Relaxed crystal structures

La3InO6 (Cmc21), relaxed in HSE06:
{"group": "Cmc2_1", "cell": {"a": 9.452, "b": 11.888, "c": 5.825}, "sites": [["La", "4a", 0, 0.1031, 0], ["La", "8b", 0.1958, 0.3936, 0.0434], ["In", "4a", 0, 0.3125, 0.5688], ["O", "4a", 0, 0.2833, 0.2255], ["O", "4a", 0, 0.4668, 0.7319], ["O", "8b", 0.1595, 0.0135, 0.2734], ["O", "8b", 0.1593, 0.2357, 0.7574]]}

YBi3O6 (Ia-3), relaxed in HSE06:
{"group": "Ia-3", "cell": {"a": 10.947}, "sites": [["Y", "8b", 0.25, 0.25, 0.25], ["Bi", "24d", 0.9726, 0, 0.25], ["O", "48e", 0.3922, 0.1587, 0.3756]]}

Sb3AsO6 (P21), relaxed in HSE06:
{"group": "P2_1", "cell": {"a": 5.85, "b": 15.152, "c": 4.657, "beta": 92.84}, "sites": [["Sb", "2a", 0.0195, 0.1, 0.815], ["As", "2a", 0.1115, 0.326, 0.7868], ["Sb", "2a", 0.4945, 0.379, 0.3244], ["Sb", "2a", 0.6016, 0.1443, 0.2903], ["O", "2a", 0.1828, 0.2129, 0.8426], ["O", "2a", 0.3806, 0.3714, 0.9173], ["O", "2a", 0.7067, 0.1355, 0.8934], ["O", "2a", 0.6623, 0.2694, 0.3401], ["O", "2a", 0.9167, 0.1071, 0.4065], ["O", "2a", 0.1905, 0.3373, 0.4257]]}

Pb3O2(SO4) (P21/m), relaxed in r2SCAN:
{"group": "P2_1/m", "cell": {"a": 7.224, "b": 5.79, "c": 8.126, "beta": 102.57}, "sites": [["Pb", "2e", 0.0791, 0.25, 0.8745], ["Pb", "2e", 0.233, 0.25, 0.3434], ["Pb", "2e", 0.6063, 0.25, 0.917], ["S", "2e", 0.2997, 0.75, 0.6425], ["O", "4f", 0.1768, 0.0002, 0.1193], ["O", "4f", 0.4252, 0.543, 0.6668], ["O", "2e", 0.182, 0.75, 0.774], ["O", "2e", 0.1742, 0.75, 0.4742]]}

Pb3MoO6 (P-1), relaxed in r2SCAN:
{"group": "P-1", "cell": {"a": 7.437, "b": 5.791, "c": 8.855, "alpha": 90.18, "beta": 107.03, "gamma": 90.96}, "sites": [["Pb", "2i", 0.075, 0.2496, 0.8879], ["Pb", "2i", 0.2214, 0.2565, 0.3241], ["Pb", "2i", 0.601, 0.2474, 0.8954], ["Mo", "2i", 0.2762, 0.7558, 0.6353], ["O", "2i", 0.1789, -0.0004, 0.1223], ["O", "2i", 0.1743, 0.5062, 0.1223], ["O", "2i", 0.4326, 0.5211, 0.6758], ["O", "2i", 0.4201, 0.0084, 0.6659], ["O", "2i", 0.1333, 0.7537, 0.7671], ["O", "2i", 0.134, 0.7422, 0.4391]]}

Pb3CrO6 (P-1), relaxed in HSE06:
{"group": "P-1", "cell": {"a": 7.407, "b": 5.836, "c": 8.497, "alpha": 91.39, "beta": 106.07, "gamma": 92.93}, "sites": [["Pb", "2i", 0.0748, 0.246, 0.8829], ["Pb", "2i", 0.2274, 0.2785, 0.3363], ["Pb", "2i", 0.6103, 0.2369, 0.9068], ["Cr", "2i", 0.2896, 0.7812, 0.6402], ["O", "2i", 0.1835, 0.009, 0.1248], ["O", "2i", 0.1713, 0.5149, 0.1243], ["O", "2i", 0.4516, 0.5921, 0.6735], ["O", "2i", 0.3954, 1.034, 0.6489], ["O", "2i", 0.1773, 0.768, 0.7831], ["O", "2i", 0.1432, 0.7331, 0.4625]]}

Sn3WO6 (P21/m), relaxed in r2SCAN:
{"group": "P2_1/m", "cell": {"a": 7.409, "b": 5.538, "c": 9.294, "beta": 112.13}, "sites": [["Sn", "2e", 0.0756, 0.25, 0.4063], ["Sn", "2e", 0.234, 0.25, 0.8175], ["Sn", "2e", 0.6004, 0.25, 0.393], ["W", "2e", 0.742, 0.25, 0.8523], ["O", "2e", 0.8557, 0.25, 0.0549], ["O", "2e", 0.9216, 0.25, 0.7642], ["O", "4f", 0.1712, 0.5049, 0.6291], ["O", "4f", 0.4127, 0.0075, 0.2067]]}

Sn3WO6 (P21/m), relaxed in HSE06:
{"group": "P2_1/m", "cell": {"a": 7.443, "b": 5.547, "c": 9.473, "beta": 111.74}, "sites": [["Sn", "2e", 0.0788, 0.25, 0.4121], ["Sn", "2e", 0.2232, 0.25, 0.8125], ["Sn", "2e", 0.6017, 0.25, 0.3888], ["W", "2e", 0.735, 0.25, 0.8501], ["O", "2e", 0.8475, 0.25, 0.0468], ["O", "2e", 0.9126, 0.25, 0.7631], ["O", "4f", 0.1665, 0.5044, 0.6281], ["O", "4f", 0.4185, 0.0058, 0.2075]]}

Pb3CrO6 (P21), relaxed in HSE06:
{"group": "P2_1", "cell": {"a": 7.424, "b": 5.795, "c": 8.531, "beta": 105.92}, "sites": [["Pb", "2a", 0.0761, 0.235, 0.8838], ["Pb", "2a", 0.2235, 0.2336, 0.334], ["Pb", "2a", 0.6088, 0.25, 0.9032], ["Cr", "2a", 0.2931, 0.7738, 0.6438], ["O", "2a", 0.165, -0.0135, 0.1213], ["O", "2a", 0.1869, 0.4912, 0.1257], ["O", "2a", 0.4621, 0.5808, 0.6731], ["O", "2a", 0.3904, 1.0269, 0.6637], ["O", "2a", 0.1757, 0.7415, 0.7809], ["O", "2a", 0.154, 0.7528, 0.4635]]}

Pb3MoO6 (C2/c), relaxed in HSE06:
{"group": "C2/c", "cell": {"a": 13.336, "b": 8.121, "c": 14.963, "beta": 114.86}, "sites": [["Pb", "8f", 0.0907, 0.1267, 0.1076], ["Pb", "8f", 0.1604, 0.3941, 0.3811], ["Pb", "8f", 0.1433, 0.1661, 0.8872], ["Mo", "8f", 0.0815, 0.3659, 0.5977], ["O", "8f", 0.0051, 0.1474, 0.5579], ["O", "8f", 0.0832, 0.4185, 0.0757], ["O", "8f", 0.0438, 0.397, 0.8704], ["O", "8f", 0.184, 0.3277, 0.7124], ["O", "8f", 0.1504, 0.3019, 0.5183], ["O", "8f", 0.2269, 0.1136, 0.0561]]}

Pb3MoO6 (Cmc21), relaxed in HSE06:
{"group": "Cmc2_1", "cell": {"a": 9.756, "b": 12.986, "c": 6.079}, "sites": [["Pb", "4a", 0, 0.0932, 0], ["Pb", "8b", 0.2126, 0.4166, 0.0126], ["Mo", "4a", 0, 0.2871, 0.5201], ["O", "4a", 0, 0.2691, 0.2371], ["O", "4a", 0, 0.4192, 0.5802], ["O", "8b", 0.1581, 0.0129, 0.2448], ["O", "8b", 0.1466, 0.2266, 0.6325]]}

Pb3MoO6 (Pnma), relaxed in HSE06:
{"group": "Pnma", "cell": {"a": 17.236, "b": 5.816, "c": 7.666}, "sites": [["Pb", "4c", 0.9458, 0.25, 0.1053], ["Pb", "4c", 0.1578, 0.25, 0.1155], ["Pb", "4c", 0.9481, 0.25, 0.642], ["Mo", "4c", 0.1808, 0.25, 0.5968], ["O", "8d", 0.0575, 1, 0.1333], ["O", "8d", 0.1517, 0.4919, 0.4767], ["O", "4c", 0.135, 0.25, 0.8057], ["O", "4c", 0.281, 0.25, 0.6138]]}

Sn3WO6 (C2/m), relaxed in HSE06:
{"group": "C2/m", "cell": {"a": 11.434, "b": 10.775, "c": 5.672, "beta": 88.75}, "sites": [["Sn", "4i", 0.1041, 0, 0.2544], ["Sn", "8j", 0.0957, 0.2396, 0.761], ["W", "4i", 0.3831, 0, 0.6892], ["O", "4g", 0, 0.1229, 0], ["O", "4h", 0, 0.1288, 0.5], ["O", "4i", 0.2322, 0, 0.7427], ["O", "4i", 0.3986, 0, 0.38], ["O", "8j", 0.0679, 0.3507, 0.2021]]}

Sn3WO6 (P-1), relaxed in HSE06:
{"group": "P-1", "cell": {"a": 7.723, "b": 8.108, "c": 7.526, "alpha": 70.23, "beta": 118.02, "gamma": 122.22}, "sites": [["Sn", "2i", 0.151, 0.1345, 0.2196], ["Sn", "2i", 0.3273, 0.8057, 0.7641], ["Sn", "2i", 0.3298, 0.3924, 0.7762], ["W", "2i", 0.1499, 0.6487, 0.1798], ["O", "2i", 0.0727, 0.8615, 0.0872], ["O", "2i", 0.0862, 0.398, 0.1539], ["O", "2i", 0.1364, 0.4998, 0.7741], ["O", "2i", 0.3167, 0.6781, 0.4322], ["O", "2i", 0.3613, 0.7768, 0.0665], ["O", "2i", 0.4238, 0.3142, 0.1147]]}
